Relaxed surfaces of ScHf2Ge3 (Pnma)

Miller indices refer to the conventional cell with roughly a = 7.1 Å, b = 11.6 Å, c = 5.3 Å. A slab's termination, or an adsorbate's site, needn't be the most stable one. Unless it was free, the lattice is the bulk crystal's, which may come from another functional.

A (230) slab (48 Ge, 32 Hf and 16 Sc atoms), relaxed in r2SCAN:
96
Lattice="5.3618 0 0 0 31.5183 0 0 0 23.6698" pbc="T T F"
Ge 3.505 0.017 7.357
Ge 4.548 5.223 7.379
Ge 3.469 10.473 7.356
Ge 4.538 15.776 7.357
Ge 3.494 20.982 7.379
Ge 4.574 26.233 7.356
Sc 3.374 13.194 7.728
Sc 4.668 28.953 7.728
Hf 3.396 2.657 7.872
Ge 0.792 3.301 7.931
Hf 4.63 7.936 7.864
Ge 1.88 8.579 7.93
Hf 4.646 18.416 7.872
Ge 1.889 19.06 7.931
Hf 3.413 23.695 7.864
Ge 0.801 24.338 7.93
Ge 0.783 13.82 8.022
Ge 1.898 29.579 8.022
Sc 1.984 5.789 8.222
Sc 0.697 21.548 8.222
Hf 0.702 0.57 8.282
Hf 0.651 11.034 8.3
Hf 1.979 16.329 8.282
Hf 2.03 26.794 8.3
Ge 4.585 12.849 10.146
Ge 3.457 28.608 10.146
Ge 4.615 2.333 10.219
Hf 4.648 5.06 10.221
Ge 3.477 7.581 10.216
Hf 3.407 10.335 10.182
Sc 4.615 15.581 10.188
Ge 3.428 18.093 10.219
Hf 3.395 20.82 10.221
Ge 4.566 23.34 10.216
Hf 4.636 26.094 10.182
Sc 3.428 31.34 10.188
Hf 1.994 2.995 10.727
Sc 0.717 8.227 10.738
Hf 0.687 18.754 10.727
Sc 1.964 23.987 10.738
Hf 1.988 13.473 10.771
Hf 0.693 29.232 10.771
Ge 1.812 5.703 10.935
Ge 0.869 21.462 10.935
Ge 0.92 0.43 10.962
Ge 0.881 10.949 10.974
Ge 1.76 16.19 10.962
Ge 1.8 26.708 10.974
Ge 3.55 4.761 12.735
Ge 4.441 10.033 12.708
Ge 3.562 15.274 12.696
Ge 4.493 20.52 12.735
Ge 3.601 25.793 12.708
Ge 4.481 31.033 12.696
Sc 4.645 2.236 12.931
Hf 3.368 7.469 12.943
Hf 4.669 12.75 12.899
Sc 3.398 17.996 12.931
Hf 4.675 23.228 12.943
Hf 3.374 28.51 12.899
Hf 0.714 5.403 13.448
Hf 1.967 21.163 13.448
Hf 1.955 0.129 13.488
Ge 1.885 2.883 13.454
Ge 0.747 8.13 13.451
Sc 1.934 10.642 13.482
Ge 1.904 13.374 13.524
Hf 0.726 15.889 13.488
Ge 0.796 18.642 13.454
Ge 1.934 23.89 13.451
Sc 0.747 26.401 13.482
Ge 0.777 29.134 13.524
Sc 3.378 4.675 15.448
Hf 4.66 9.894 15.388
Hf 3.332 15.189 15.37
Sc 4.665 20.434 15.448
Hf 3.383 25.653 15.388
Hf 4.711 30.948 15.37
Ge 3.464 12.403 15.648
Ge 4.579 28.163 15.648
Ge 3.482 1.885 15.74
Ge 4.569 7.163 15.738
Ge 4.561 17.644 15.74
Ge 3.473 22.922 15.738
Hf 0.732 2.528 15.806
Hf 1.965 7.807 15.798
Hf 1.949 18.287 15.806
Hf 0.715 23.566 15.798
Sc 0.693 13.029 15.942
Sc 1.987 28.788 15.942
Ge 0.813 5.241 16.291
Ge 1.857 10.447 16.313
Ge 0.788 15.75 16.314
Ge 1.867 21 16.291
Ge 0.824 26.206 16.313
Ge 1.893 31.509 16.314

A (001) slab (24 Ge, 16 Hf and 8 Sc atoms), relaxed in r2SCAN:
48
Lattice="7.0775 0 0 0 11.6467 0 0 0 24.3089" pbc="T T F"
Ge 0.293 2.912 7.586
Ge 0.333 6.745 7.566
Sc 2.116 8.735 7.603
Ge 0.333 10.725 7.566
Hf 2.133 1.017 7.706
Hf 2.133 4.807 7.706
Ge 4.059 2.912 8.096
Ge 3.883 6.796 8.505
Ge 3.883 10.674 8.505
Sc 5.871 8.735 8.672
Hf 5.869 0.929 8.776
Hf 5.869 4.895 8.776
Sc 1.302 2.912 10.198
Hf 1.286 6.787 10.214
Hf 1.286 10.683 10.214
Ge 3.215 0.962 10.294
Ge 3.215 4.862 10.294
Ge 3.194 8.735 10.336
Ge 6.75 0.984 11.328
Sc 4.79 2.912 11.349
Ge 6.75 4.839 11.328
Ge 6.719 8.735 11.265
Hf 4.796 6.78 11.43
Hf 4.796 10.69 11.43
Hf 2.282 0.957 12.879
Hf 2.282 4.866 12.879
Ge 0.358 2.912 13.043
Ge 0.327 6.808 12.981
Sc 2.288 8.735 12.96
Ge 0.327 10.662 12.981
Ge 3.884 2.912 13.973
Ge 3.863 6.785 14.015
Ge 3.863 10.685 14.015
Hf 5.792 0.964 14.095
Hf 5.792 4.86 14.095
Sc 5.776 8.735 14.111
Hf 1.208 6.752 15.533
Hf 1.208 10.718 15.533
Sc 1.207 2.912 15.637
Ge 3.195 0.973 15.804
Ge 3.195 4.851 15.804
Ge 3.018 8.735 16.213
Hf 4.945 6.84 16.603
Hf 4.945 10.63 16.603
Ge 6.745 0.922 16.743
Sc 4.961 2.912 16.706
Ge 6.745 4.902 16.743
Ge 6.785 8.735 16.723

A (120) slab (36 Ge, 24 Hf and 12 Sc atoms), relaxed in r2SCAN with the first 28 atoms held:
72
Lattice="5.3618 0 0 0 18.3306 0 0 0 28.5981" pbc="T T F"
Ge 1.841 10.05 11.841
Hf 3.388 4.125 11.997
Sc 1.963 7.328 12.104
Ge 3.521 1.402 12.266
Ge 0.84 4.861 12.578
Sc 4.644 17.265 12.739
Hf 0.707 2.138 12.847
Ge 4.522 14.544 13.003
Ge 1.81 17.974 13.323
Hf 3.388 12.071 13.479
Hf 1.974 15.255 13.613
Ge 3.551 9.352 13.77
Ge 0.84 12.783 14.089
Hf 4.654 6.858 14.245
Sc 0.718 10.061 14.353
Ge 4.522 4.135 14.515
Ge 1.841 7.594 14.826
Sc 3.399 1.668 14.988
Hf 1.974 4.871 15.095
Ge 3.521 17.276 15.251
Ge 0.87 2.376 15.571
Hf 4.654 14.804 15.727
Hf 0.707 17.988 15.862
Ge 4.491 12.085 16.018
Ge 1.841 15.516 16.338
Hf 3.388 9.591 16.494
Sc 1.963 12.794 16.601
Ge 3.521 6.867 16.763
Ge 3.42 14.191 7.595
Hf 3.171 16.775 7.869
Ge 0.487 17.672 7.982
Sc 4.626 11.721 8.32
Ge 4.563 9.005 8.368
Hf 0.623 14.89 8.484
Ge 1.839 12.391 8.559
Ge 3.493 3.853 9.143
Hf 3.391 6.593 9.211
Ge 0.789 7.233 9.234
Hf 2.016 9.691 9.205
Hf 4.655 1.339 9.797
Sc 0.688 4.534 9.893
Ge 1.892 2.098 10.084
Ge 4.571 16.954 10.087
Sc 3.379 14.465 10.461
Hf 1.981 17.735 10.568
Ge 3.456 11.768 10.751
Ge 0.864 15.201 11.127
Hf 4.654 9.317 11.199
Hf 0.67 12.482 11.346
Ge 4.539 6.605 11.569
Ge 0.78 10.323 17.009
Sc 4.672 4.438 17.258
Ge 4.528 1.717 17.445
Hf 0.704 7.629 17.353
Ge 1.89 5.166 17.772
Hf 3.422 17.545 17.988
Hf 1.999 2.453 18.118
Ge 3.464 14.823 18.472
Ge 0.855 18.281 18.569
Hf 4.681 12.357 18.657
Sc 0.694 15.557 18.883
Sc 3.384 7.242 19.446
Ge 4.581 9.712 19.354
Hf 1.993 10.353 19.352
Ge 1.879 13.025 19.464
Hf 4.802 2.11 20.062
Ge 3.537 4.56 20.119
Hf 0.765 5.194 20.132
Ge 0.82 7.921 20.203
Ge 4.848 17.676 20.601
Sc 2.178 0.14 20.862
Ge 1.981 2.788 20.966

A (010) slab (12 Ge, 8 Hf and 4 Sc atoms), relaxed in r2SCAN with the first 8 atoms held:
24
Lattice="5.3618 0 0 0 7.0775 0 0 0 24.7137" pbc="T T F"
Ge 3.551 0.352 11.39
Sc 0.718 1.27 11.39
Ge 4.491 3.891 11.39
Sc 1.963 4.808 11.39
Hf 3.388 2.267 13.342
Ge 0.84 3.204 13.323
Hf 4.654 5.805 13.342
Ge 1.841 6.743 13.323
Ge 3.22 0.266 7.39
Ge 4.823 3.805 7.39
Hf 0.569 1.238 7.753
Hf 2.112 4.777 7.753
Hf 3.369 2.262 9.371
Hf 4.674 5.801 9.371
Ge 0.816 3.218 9.506
Ge 1.865 6.757 9.506
Ge 3.512 0.328 15.282
Hf 0.703 1.285 15.275
Ge 4.531 3.867 15.282
Hf 1.978 4.824 15.275
Sc 3.259 2.305 17.09
Sc 4.784 5.844 17.09
Ge 0.575 3.248 17.276
Ge 2.106 6.787 17.276
